Relaxed structures: P4/mmm TaRu(110) on I4/mcm BaTe2(100)

9 cells of TaRu(110) on 2 of BaTe2(100), with [2-21] along [001]; the film is strained by +3.4% and −4.8% in the plane and +1.2% along its normal. The learned potential PET-MAD placed the film on the substrate, for up to three pairs of terminations. DFT then relaxed up to 6 Å on each side of the interface, with the rest of the substrate held and the rest of the film rigid, and the same atoms of each slab alone.

The interface (28 Ba, 54 Ru, 54 Ta and 56 Te atoms), relaxed in r2SCAN+rVV10:
192
Lattice="0 8.9406 0 -14.4125 0 0 0 0 50.4" pbc="T T F"
Te -11.925 0.007 6.641
Te -4.718 0.007 6.641
Te -9.694 4.472 6.638
Te -2.487 4.472 6.638
Ba -7.207 2.237 7.792
Ba 0 2.237 7.792
Ba -14.408 6.707 7.789
Ba -7.202 6.707 7.789
Te -11.713 4.472 8.545
Te -4.506 4.472 8.545
Te -9.903 8.939 8.547
Te -2.697 8.939 8.547
Te -13.46 -0.001 10.291
Te -6.254 -0.001 10.291
Te -8.159 4.476 10.291
Te -0.953 4.476 10.291
Ba -10.811 2.234 11.262
Ba -3.605 2.234 11.262
Ba -10.81 6.705 11.263
Ba -3.604 6.705 11.263
Te -8.193 0 12.278
Te -0.987 0 12.278
Te -13.425 4.47 12.278
Te -6.219 4.47 12.278
Te -11.797 0 13.907
Te -4.59 0 13.907
Te -9.822 4.47 13.907
Te -2.616 4.47 13.907
Ba -7.206 2.235 14.894
Ba 0 2.235 14.894
Ba -7.206 6.705 14.894
Ba 0 6.705 14.894
Te -9.822 0 15.881
Te -2.616 0 15.881
Te -11.797 4.47 15.881
Te -4.59 4.47 15.881
Te -13.425 0 17.51
Te -6.219 0 17.51
Te -8.193 4.47 17.51
Te -0.987 4.47 17.51
Ba -10.809 2.235 18.497
Ba -3.603 2.235 18.497
Ba -10.809 6.705 18.497
Ba -3.603 6.705 18.497
Te -8.193 0 19.484
Te -0.987 0 19.484
Te -13.425 4.47 19.484
Te -6.219 4.47 19.484
Te -11.797 0 21.113
Te -4.59 0 21.113
Te -9.822 4.47 21.113
Te -2.616 4.47 21.113
Ba -7.206 2.235 22.1
Ba 0 2.235 22.1
Ba -7.206 6.705 22.1
Ba 0 6.705 22.1
Te -9.822 0 23.087
Te -2.616 0 23.087
Te -11.797 4.47 23.087
Te -4.59 4.47 23.087
Te -13.425 0 24.716
Te -6.219 0 24.716
Te -8.193 4.47 24.716
Te -0.987 4.47 24.716
Ba -10.793 2.162 25.613
Ba -3.68 2.274 25.629
Ba -10.754 6.628 25.615
Ba -3.628 6.797 25.661
Te -13.298 4.439 26.621
Te -8.289 0.012 26.652
Te -0.98 0.239 26.717
Te -6.26 4.684 26.763
Te -10.134 4.183 28.217
Te -11.342 8.598 28.232
Ba -14.197 6.886 28.972
Ba -7.294 2.463 29.291
Ba -12.902 2.418 29.45
Ba -8.212 6.884 29.47
Te -5.108 8.778 29.534
Te -1.491 4.206 30.538
Te -5.053 5.036 30.507
Te -1.463 0.444 30.692
Te -9.955 1.157 31.041
Te -11.686 5.85 30.992
Ta -5.155 8.575 32.279
Ta -3.6 3.594 32.533
Ta -0.402 2.739 32.693
Ta -6.71 4.488 32.694
Ta -2.103 7.534 32.692
Ta -9.683 5.385 32.811
Ru -14.293 0.247 32.901
Ta -7.995 0.522 32.87
Ru -2.814 1.164 32.929
Ru -12.498 3.986 32.945
Ru -4.365 6.172 32.908
Ru -10.394 7.935 32.899
Ru -5.814 2.03 32.991
Ru -8.867 3.041 32.979
Ru -1.08 5.285 32.98
Ru -7.407 6.951 32.978
Ta -11.921 1.377 33.06
Ta -13.155 6.914 33.119
Ta -10.809 3.378 34.893
Ta -1.269 0.633 35.012
Ru -9.651 1.026 35.011
Ta -4.309 1.578 34.974
Ru -13.475 2.146 35.021
Ru -1.945 3.13 34.974
Ru -4.931 4.053 34.971
Ta -13.837 4.742 34.989
Ta -2.735 5.545 34.961
Ru -11.278 5.978 34.98
Ta -5.96 6.436 34.987
Ru -0.582 7.177 35.048
Ta -9.041 7.509 34.977
Ru -3.617 8.034 34.993
Ru -6.613 0.046 35.053
Ta -7.386 2.639 35.079
Ru -8.453 4.987 35.111
Ta -12.298 8.548 35.061
Ta -11.666 1.419 37.047
Ta -13.02 6.742 37.059
Ru -14.204 0.154 37.195
Ta -8.224 0.685 37.204
Ru -2.757 1.104 37.203
Ru -5.691 2.07 37.19
Ta -0.358 2.641 37.2
Ru -9.349 3.044 37.203
Ta -3.451 3.681 37.227
Ru -12.336 4.06 37.18
Ta -6.782 4.456 37.205
Ru -0.953 5.096 37.201
Ta -9.964 5.511 37.186
Ru -4.487 6.058 37.205
Ru -7.533 7.02 37.209
Ta -2.041 7.459 37.222
Ru -10.467 8.005 37.2
Ta -5.138 8.511 37.214
Ru -6.734 0.094 39.367
Ta -1.129 0.591 39.367
Ru -9.937 1.088 39.367
Ta -4.331 1.585 39.367
Ru -13.139 2.081 39.367
Ta -7.534 2.578 39.367
Ru -1.929 3.075 39.367
Ta -10.737 3.571 39.367
Ru -5.132 4.068 39.367
Ta -13.94 4.565 39.367
Ru -8.335 5.061 39.367
Ta -2.73 5.558 39.367
Ru -11.538 6.055 39.367
Ta -5.933 6.552 39.367
Ru -0.328 7.048 39.367
Ta -9.135 7.545 39.367
Ru -3.531 8.041 39.367
Ta -12.338 8.538 39.367
Ru -13.944 0.095 41.504
Ru -2.735 1.089 41.504
Ru -5.938 2.082 41.504
Ru -9.14 3.075 41.504
Ru -12.343 4.069 41.504
Ru -1.133 5.062 41.504
Ru -4.336 6.056 41.504
Ru -7.539 7.049 41.504
Ru -10.742 8.042 41.504
Ta -8.335 0.593 41.608
Ta -11.538 1.586 41.608
Ta -0.328 2.579 41.608
Ta -3.531 3.573 41.608
Ta -6.734 4.566 41.608
Ta -9.936 5.56 41.608
Ta -13.139 6.553 41.608
Ta -1.929 7.546 41.608
Ta -5.132 8.54 41.608
Ru -6.729 0.097 43.59
Ru -9.932 1.091 43.59
Ru -13.135 2.084 43.59
Ru -1.925 3.077 43.59
Ru -5.128 4.071 43.59
Ru -8.331 5.064 43.59
Ru -11.534 6.057 43.59
Ru -0.324 7.051 43.59
Ru -3.527 8.044 43.59
Ta -1.128 0.595 43.807
Ta -4.331 1.588 43.807
Ta -7.534 2.581 43.807
Ta -10.736 3.575 43.807
Ta -13.939 4.568 43.807
Ta -2.729 5.562 43.807
Ta -5.932 6.555 43.807
Ta -9.135 7.548 43.807
Ta -12.338 8.542 43.807

The strained slab of P4/mmm TaRu(110) alone (54 Ru and 54 Ta atoms), relaxed in r2SCAN+rVV10:
108
Lattice="0 8.9406 0 -14.4125 0 0 0 0 25.6" pbc="T T F"
Ta -8.387 0.502 7.342
Ta -11.583 1.514 7.303
Ta -0.289 2.634 7.341
Ta -6.784 4.497 7.303
Ta -9.906 5.599 7.333
Ta -1.984 7.477 7.303
Ta -5.103 8.587 7.335
Ta -3.59 3.474 7.351
Ta -13.218 6.441 7.369
Ru -13.912 0.027 7.534
Ru -5.977 2.048 7.543
Ru -9.107 3.015 7.535
Ru -1.194 5.022 7.541
Ru -4.312 5.995 7.535
Ru -10.744 8.018 7.544
Ru -2.599 1.071 7.552
Ru -12.196 4.047 7.551
Ru -7.41 7.032 7.552
Ta -1.053 0.563 9.517
Ta -10.663 3.546 9.522
Ta -5.862 6.526 9.518
Ta -12.442 8.358 9.542
Ru -6.457 0.061 9.599
Ru -10.235 1.047 9.581
Ta -4.196 1.698 9.586
Ru -13.095 2.062 9.56
Ta -7.645 2.395 9.552
Ru -1.658 3.037 9.602
Ru -5.439 4.025 9.576
Ta -13.807 4.675 9.586
Ru -8.296 5.046 9.563
Ta -2.846 5.375 9.553
Ru -11.258 6.023 9.595
Ru -0.635 7.002 9.572
Ta -8.998 7.66 9.589
Ru -3.49 8.025 9.562
Ta -8.407 0.474 11.728
Ru -2.451 1.081 11.745
Ta -3.606 3.451 11.724
Ru -12.059 4.061 11.745
Ta -13.214 6.432 11.717
Ru -7.256 7.042 11.746
Ru -13.939 0.082 11.757
Ta -11.564 1.568 11.752
Ru -6.1 2.087 11.776
Ta -0.194 2.707 11.752
Ru -9.137 3.064 11.761
Ta -6.76 4.55 11.752
Ru -1.299 5.065 11.776
Ta -9.806 5.683 11.759
Ru -4.333 6.045 11.76
Ta -1.953 7.53 11.75
Ru -10.904 8.046 11.775
Ta -5 8.665 11.756
Ru -6.715 0.094 13.932
Ta -1.109 0.591 13.931
Ru -9.917 1.088 13.932
Ta -4.312 1.585 13.931
Ru -13.12 2.081 13.932
Ta -7.515 2.578 13.931
Ru -1.91 3.075 13.932
Ta -10.718 3.571 13.931
Ru -5.113 4.068 13.932
Ta -13.921 4.565 13.931
Ru -8.316 5.061 13.932
Ta -2.711 5.558 13.931
Ru -11.519 6.055 13.932
Ta -5.914 6.552 13.931
Ru -0.309 7.048 13.932
Ta -9.116 7.545 13.931
Ru -3.512 8.042 13.932
Ta -12.319 8.539 13.931
Ru -13.925 0.095 16.069
Ru -2.716 1.089 16.069
Ru -5.919 2.082 16.069
Ru -9.121 3.075 16.069
Ru -12.324 4.069 16.069
Ru -1.114 5.062 16.069
Ru -4.317 6.056 16.069
Ru -7.52 7.049 16.069
Ru -10.723 8.043 16.069
Ta -8.316 0.593 16.172
Ta -11.519 1.586 16.172
Ta -0.309 2.58 16.172
Ta -3.512 3.573 16.172
Ta -6.714 4.566 16.172
Ta -9.917 5.56 16.172
Ta -13.12 6.553 16.172
Ta -1.91 7.547 16.172
Ta -5.113 8.54 16.172
Ru -6.71 0.097 18.154
Ru -9.913 1.091 18.154
Ru -13.116 2.084 18.154
Ru -1.906 3.077 18.154
Ru -5.109 4.071 18.154
Ru -8.312 5.064 18.154
Ru -11.515 6.058 18.154
Ru -0.305 7.051 18.154
Ru -3.508 8.044 18.154
Ta -1.109 0.595 18.371
Ta -4.312 1.588 18.371
Ta -7.514 2.581 18.371
Ta -10.717 3.575 18.371
Ta -13.92 4.568 18.371
Ta -2.71 5.562 18.371
Ta -5.913 6.555 18.371
Ta -9.116 7.548 18.371
Ta -12.319 8.542 18.371
